Relaxed structures from a DFT study of COOH adsorbed on Si-terminated TaSi2(10-12)

They can include metastable forms and reference structures, such as a clean host or a free molecule. Learned potentials proposed many of the starting structures, and made any amorphous part.

A slab (CHO2Si60Ta27), relaxed in rev-vdW-DF2 with the first 45 atoms held:
91
Lattice="14.3049 0 0 -4.6427 10.6756 0 0 0 25" pbc="T T F"
Si 10.787 1.638 6
Si 6.519 2.264 6.038
Si -0.298 5.197 6
Si 9.74 5.822 6.038
Si 2.923 8.755 6
Si -1.344 9.381 6.038
Si 13.721 0.529 6.488
Si 2.636 4.087 6.488
Si 5.857 7.646 6.488
Ta 8.317 0.564 6.88
Si 4.068 1.101 6.86
Ta 11.538 4.123 6.88
Si 7.289 4.66 6.86
Ta 0.454 7.681 6.88
Si 10.509 8.218 6.86
Ta 0.257 3.004 7.31
Ta 3.478 6.563 7.31
Ta 6.698 10.121 7.31
Ta 1.67 0.107 7.74
Ta 4.891 3.665 7.74
Ta 8.112 7.224 7.74
Si 9.069 3.049 7.759
Si -2.015 6.607 7.759
Si 1.205 10.166 7.759
Si 12.182 1.921 8.132
Si 1.098 5.48 8.132
Si 4.319 9.038 8.132
Si 6.761 2.045 8.581
Si 2.493 2.671 8.62
Si 9.981 5.604 8.581
Si 5.714 6.229 8.62
Si -1.103 9.162 8.581
Si 8.935 9.788 8.62
Si 9.695 0.936 9.069
Si -1.389 4.494 9.069
Si 1.831 8.053 9.069
Si 0.042 1.508 9.442
Si 3.263 5.067 9.442
Si 6.483 8.625 9.442
Ta 4.291 0.971 9.461
Ta 7.512 4.53 9.461
Ta 10.733 8.088 9.461
Ta 10.536 3.411 9.891
Ta -0.548 6.97 9.891
Ta 2.672 10.528 9.891
Ta 11.949 0.517 10.302
Si 5.059 3.451 10.318
Ta 0.873 4.075 10.3
Si 8.267 7.003 10.306
Ta 4.085 7.633 10.294
Si -2.819 10.565 10.32
Si 8.181 2.32 10.693
Si 11.402 5.883 10.692
Si 0.326 9.436 10.688
Si 12.775 3.091 11.178
Si 5.931 6.025 11.247
Si 1.682 6.649 11.162
Si 9.144 9.569 11.231
Si 4.915 10.206 11.175
Si 2.681 2.437 11.317
Si 8.882 4.926 11.704
Si -2.217 8.477 11.711
Si 5.629 1.343 11.769
Ta 0.272 1.412 12.029
Ta 3.5 5.012 11.999
Ta 6.73 8.528 12.021
Si 10.408 1.927 12.205
Si -0.691 5.486 12.209
Si 2.557 9.032 12.179
Ta 6.578 3.798 12.377
Ta 9.767 7.346 12.371
Ta 3.329 0.181 12.451
Ta 7.913 0.917 12.847
Ta 11.135 4.48 12.84
Ta 0.053 8.027 12.836
Si 12.218 0.263 12.945
Si 1.09 3.844 12.937
Si 4.352 7.396 12.938
Si 4.249 2.87 13.186
Si 7.374 6.228 13.236
Si -3.778 9.77 13.24
Si 12.737 2.632 13.581
Si 8.878 3.319 13.609
Si 1.712 6.228 13.574
Si -2.215 6.877 13.621
Si 4.899 9.761 13.578
Si 1.068 10.346 13.631
C 3.301 1.028 14.517
O 3.74 2.251 14.744
H -2.069 10.245 15.445
O 2.917 0.466 15.655

A slab (CHO2Si60Ta27), relaxed in rev-vdW-DF2 with the first 45 atoms held:
91
Lattice="14.3049 0 0 -4.6427 10.6756 0 0 0 25" pbc="T T F"
Si 10.787 1.638 6
Si 6.519 2.264 6.038
Si -0.298 5.197 6
Si 9.74 5.822 6.038
Si 2.923 8.755 6
Si -1.344 9.381 6.038
Si 13.721 0.529 6.488
Si 2.636 4.087 6.488
Si 5.857 7.646 6.488
Ta 8.317 0.564 6.88
Si 4.068 1.101 6.86
Ta 11.538 4.123 6.88
Si 7.289 4.66 6.86
Ta 0.454 7.681 6.88
Si 10.509 8.218 6.86
Ta 0.257 3.004 7.31
Ta 3.478 6.563 7.31
Ta 6.698 10.121 7.31
Ta 1.67 0.107 7.74
Ta 4.891 3.665 7.74
Ta 8.112 7.224 7.74
Si 9.069 3.049 7.759
Si -2.015 6.607 7.759
Si 1.205 10.166 7.759
Si 12.182 1.921 8.132
Si 1.098 5.48 8.132
Si 4.319 9.038 8.132
Si 6.761 2.045 8.581
Si 2.493 2.671 8.62
Si 9.981 5.604 8.581
Si 5.714 6.229 8.62
Si -1.103 9.162 8.581
Si 8.935 9.788 8.62
Si 9.695 0.936 9.069
Si -1.389 4.494 9.069
Si 1.831 8.053 9.069
Si 0.042 1.508 9.442
Si 3.263 5.067 9.442
Si 6.483 8.625 9.442
Ta 4.291 0.971 9.461
Ta 7.512 4.53 9.461
Ta 10.733 8.088 9.461
Ta 10.536 3.411 9.891
Ta -0.548 6.97 9.891
Ta 2.672 10.528 9.891
Ta 11.961 0.514 10.306
Si 5.047 3.442 10.305
Ta 0.863 4.075 10.293
Si 8.277 7.004 10.325
Ta 4.083 7.634 10.3
Si -2.805 10.568 10.32
Si 8.182 2.325 10.69
Si 11.403 5.887 10.692
Si 0.317 9.437 10.689
Si 2.708 2.462 11.246
Si 12.764 3.097 11.165
Si 5.916 6.006 11.215
Si 1.696 6.644 11.166
Si 4.911 10.209 11.177
Si 9.141 9.554 11.335
Si 5.665 1.368 11.705
Si 8.86 4.923 11.717
Si -2.259 8.463 11.793
Ta 0.276 1.461 11.994
Ta 3.508 4.966 12.022
Ta 6.706 8.522 12.021
Si 10.389 1.929 12.208
Si -0.662 5.477 12.175
Si 2.544 9.045 12.2
Ta 3.367 0.235 12.379
Ta 6.543 3.784 12.372
Ta 9.74 7.297 12.464
Ta 7.917 0.922 12.838
Ta 11.132 4.47 12.833
Ta 0.049 8.039 12.841
Si 12.172 0.275 12.941
Si 1.134 3.837 12.938
Si 4.352 7.379 12.942
Si 4.15 2.666 13.24
Si 7.259 6.21 13.233
Si -3.586 10.039 13.24
Si 12.781 2.659 13.573
Si 8.869 3.321 13.62
Si 1.696 6.219 13.568
Si -2.132 6.769 13.618
Si 4.863 9.739 13.581
Si 1.022 10.436 13.61
O 9.477 8.018 14.558
C 9.972 9.159 14.762
O 9.933 9.683 15.982
H 9.491 9.042 16.584

A slab (CHO2Si60Ta27), relaxed in rev-vdW-DF2 with the first 45 atoms held:
91
Lattice="14.3049 0 0 -4.6427 10.6756 0 0 0 25" pbc="T T F"
Si 10.787 1.638 6
Si 6.519 2.264 6.038
Si -0.298 5.197 6
Si 9.74 5.822 6.038
Si 2.923 8.755 6
Si -1.344 9.381 6.038
Si 13.721 0.529 6.488
Si 2.636 4.087 6.488
Si 5.857 7.646 6.488
Ta 8.317 0.564 6.88
Si 4.068 1.101 6.86
Ta 11.538 4.123 6.88
Si 7.289 4.66 6.86
Ta 0.454 7.681 6.88
Si 10.509 8.218 6.86
Ta 0.257 3.004 7.31
Ta 3.478 6.563 7.31
Ta 6.698 10.121 7.31
Ta 1.67 0.107 7.74
Ta 4.891 3.665 7.74
Ta 8.112 7.224 7.74
Si 9.069 3.049 7.759
Si -2.015 6.607 7.759
Si 1.205 10.166 7.759
Si 12.182 1.921 8.132
Si 1.098 5.48 8.132
Si 4.319 9.038 8.132
Si 6.761 2.045 8.581
Si 2.493 2.671 8.62
Si 9.981 5.604 8.581
Si 5.714 6.229 8.62
Si -1.103 9.162 8.581
Si 8.935 9.788 8.62
Si 9.695 0.936 9.069
Si -1.389 4.494 9.069
Si 1.831 8.053 9.069
Si 0.042 1.508 9.442
Si 3.263 5.067 9.442
Si 6.483 8.625 9.442
Ta 4.291 0.971 9.461
Ta 7.512 4.53 9.461
Ta 10.733 8.088 9.461
Ta 10.536 3.411 9.891
Ta -0.548 6.97 9.891
Ta 2.672 10.528 9.891
Ta 11.951 0.512 10.304
Si 5.038 3.439 10.304
Ta 0.862 4.073 10.298
Si 8.267 6.995 10.312
Ta 4.084 7.628 10.299
Si -2.815 10.562 10.306
Si 8.183 2.32 10.7
Si 11.387 5.899 10.691
Si 0.313 9.446 10.693
Si 12.781 3.062 11.14
Si 5.929 6.023 11.233
Si 1.697 6.634 11.164
Si 4.916 10.186 11.178
Si 2.701 2.46 11.256
Si 9.141 9.579 11.266
Si 5.635 1.36 11.71
Si -2.213 8.488 11.7
Si 8.881 4.915 11.757
Ta 0.292 1.4 12.022
Ta 3.512 4.963 12.021
Ta 6.733 8.523 12.021
Si 10.395 1.943 12.24
Si -0.681 5.483 12.191
Si 2.535 9.018 12.205
Ta 3.315 0.23 12.383
Ta 6.512 3.796 12.377
Ta 9.757 7.351 12.386
Ta 7.889 0.858 12.806
Ta 0.05 8.024 12.824
Si 1.134 3.828 12.933
Ta 11.176 4.488 12.875
Si 4.368 7.354 12.943
Si 12.18 0.265 12.954
Si 4.146 2.662 13.24
Si 7.309 6.239 13.247
Si -3.704 9.776 13.239
Si 12.838 2.662 13.526
Si 8.721 3.177 13.584
Si 1.686 6.208 13.569
Si -2.197 6.919 13.601
Si 4.861 9.712 13.582
Si 0.992 10.422 13.611
C 10.346 4.394 14.953
O 9.239 3.728 15.179
H 11.628 5.41 15.86
O 10.824 4.892 16.084

A slab (CHO2Si60Ta27), relaxed in rev-vdW-DF2 with the first 45 atoms held:
91
Lattice="14.3049 0 0 -4.6427 10.6756 0 0 0 25" pbc="T T F"
Si 10.787 1.638 6
Si 6.519 2.264 6.038
Si -0.298 5.197 6
Si 9.74 5.822 6.038
Si 2.923 8.755 6
Si -1.344 9.381 6.038
Si 13.721 0.529 6.488
Si 2.636 4.087 6.488
Si 5.857 7.646 6.488
Ta 8.317 0.564 6.88
Si 4.068 1.101 6.86
Ta 11.538 4.123 6.88
Si 7.289 4.66 6.86
Ta 0.454 7.681 6.88
Si 10.509 8.218 6.86
Ta 0.257 3.004 7.31
Ta 3.478 6.563 7.31
Ta 6.698 10.121 7.31
Ta 1.67 0.107 7.74
Ta 4.891 3.665 7.74
Ta 8.112 7.224 7.74
Si 9.069 3.049 7.759
Si -2.015 6.607 7.759
Si 1.205 10.166 7.759
Si 12.182 1.921 8.132
Si 1.098 5.48 8.132
Si 4.319 9.038 8.132
Si 6.761 2.045 8.581
Si 2.493 2.671 8.62
Si 9.981 5.604 8.581
Si 5.714 6.229 8.62
Si -1.103 9.162 8.581
Si 8.935 9.788 8.62
Si 9.695 0.936 9.069
Si -1.389 4.494 9.069
Si 1.831 8.053 9.069
Si 0.042 1.508 9.442
Si 3.263 5.067 9.442
Si 6.483 8.625 9.442
Ta 4.291 0.971 9.461
Ta 7.512 4.53 9.461
Ta 10.733 8.088 9.461
Ta 10.536 3.411 9.891
Ta -0.548 6.97 9.891
Ta 2.672 10.528 9.891
Ta 11.95 0.512 10.298
Si 5.039 3.429 10.304
Ta 0.864 4.07 10.3
Si 8.295 7.019 10.335
Ta 4.077 7.64 10.302
Si -2.822 10.551 10.316
Si 8.18 2.323 10.693
Si 11.388 5.882 10.711
Si 0.313 9.444 10.695
Si 12.771 3.077 11.171
Si 5.864 5.986 11.169
Si 1.7 6.637 11.166
Si 4.901 10.211 11.171
Si 2.697 2.452 11.267
Si 9.138 9.555 11.271
Si 5.647 1.345 11.712
Si 8.872 4.919 11.735
Si -2.224 8.455 11.728
Ta 0.283 1.409 12.024
Ta 3.509 4.959 12.028
Ta 6.702 8.53 11.995
Si 10.395 1.924 12.207
Si -0.668 5.47 12.201
Si 2.545 9.036 12.212
Ta 3.327 0.22 12.39
Ta 6.535 3.778 12.365
Ta 9.756 7.344 12.518
Ta 7.907 0.917 12.836
Ta 0.061 8.027 12.829
Si 12.198 0.233 12.944
Si 1.124 3.825 12.941
Ta 11.133 4.462 12.855
Si 4.384 7.37 12.95
Si 4.179 2.658 13.235
Si 7.275 6.246 13.187
Si -3.68 9.819 13.229
Si 12.765 2.629 13.57
Si 8.856 3.292 13.624
Si 1.701 6.21 13.567
Si -2.144 6.841 13.615
Si 4.886 9.762 13.571
Si 1.007 10.425 13.62
C 9.011 6.997 14.659
O 7.824 6.483 14.875
H 10.513 7.587 15.605
O 9.623 7.224 15.811

A slab (CHO2Si60Ta27), relaxed in rev-vdW-DF2 with the first 45 atoms held:
91
Lattice="14.3049 0 0 -4.6427 10.6756 0 0 0 25" pbc="T T F"
Si 10.787 1.638 6
Si 6.519 2.264 6.038
Si -0.298 5.197 6
Si 9.74 5.822 6.038
Si 2.923 8.755 6
Si -1.344 9.381 6.038
Si 13.721 0.529 6.488
Si 2.636 4.087 6.488
Si 5.857 7.646 6.488
Ta 8.317 0.564 6.88
Si 4.068 1.101 6.86
Ta 11.538 4.123 6.88
Si 7.289 4.66 6.86
Ta 0.454 7.681 6.88
Si 10.509 8.218 6.86
Ta 0.257 3.004 7.31
Ta 3.478 6.563 7.31
Ta 6.698 10.121 7.31
Ta 1.67 0.107 7.74
Ta 4.891 3.665 7.74
Ta 8.112 7.224 7.74
Si 9.069 3.049 7.759
Si -2.015 6.607 7.759
Si 1.205 10.166 7.759
Si 12.182 1.921 8.132
Si 1.098 5.48 8.132
Si 4.319 9.038 8.132
Si 6.761 2.045 8.581
Si 2.493 2.671 8.62
Si 9.981 5.604 8.581
Si 5.714 6.229 8.62
Si -1.103 9.162 8.581
Si 8.935 9.788 8.62
Si 9.695 0.936 9.069
Si -1.389 4.494 9.069
Si 1.831 8.053 9.069
Si 0.042 1.508 9.442
Si 3.263 5.067 9.442
Si 6.483 8.625 9.442
Ta 4.291 0.971 9.461
Ta 7.512 4.53 9.461
Ta 10.733 8.088 9.461
Ta 10.536 3.411 9.891
Ta -0.548 6.97 9.891
Ta 2.672 10.528 9.891
Ta 11.948 0.514 10.303
Si 5.071 3.458 10.333
Ta 0.858 4.078 10.294
Si 8.264 7.004 10.31
Ta 4.089 7.622 10.306
Si -2.824 10.553 10.31
Si 8.168 2.325 10.736
Si 11.389 5.891 10.687
Si 0.314 9.445 10.697
Si 2.683 2.442 11.177
Si 12.783 3.075 11.157
Si 1.694 6.638 11.173
Si 4.925 10.18 11.17
Si 5.944 6.003 11.266
Si 9.146 9.576 11.256
Si 5.641 1.381 11.695
Si 8.845 4.923 11.717
Si -2.225 8.477 11.717
Ta 0.285 1.406 12.023
Ta 3.493 4.954 12.024
Ta 6.735 8.519 12.027
Si 10.416 1.905 12.181
Si -0.681 5.476 12.194
Si 2.57 9.011 12.197
Ta 3.314 0.235 12.384
Ta 9.758 7.348 12.387
Ta 6.502 3.783 12.541
Ta 11.149 4.476 12.816
Ta 0.039 8.004 12.832
Si 12.221 0.269 12.945
Ta 7.899 0.93 12.92
Si 1.142 3.802 12.931
Si 4.375 7.351 12.955
Si 3.932 2.677 13.228
Si 7.372 6.242 13.282
Si -3.723 9.779 13.25
Si 0.964 10.343 13.517
Si 12.804 2.676 13.559
Si 8.987 3.336 13.603
Si 1.64 6.164 13.578
Si -2.223 6.87 13.614
Si 4.91 9.759 13.578
O 6.229 2.898 14.536
C 6.976 1.865 14.716
O 7.051 1.51 16.012
H 7.616 0.714 16.069
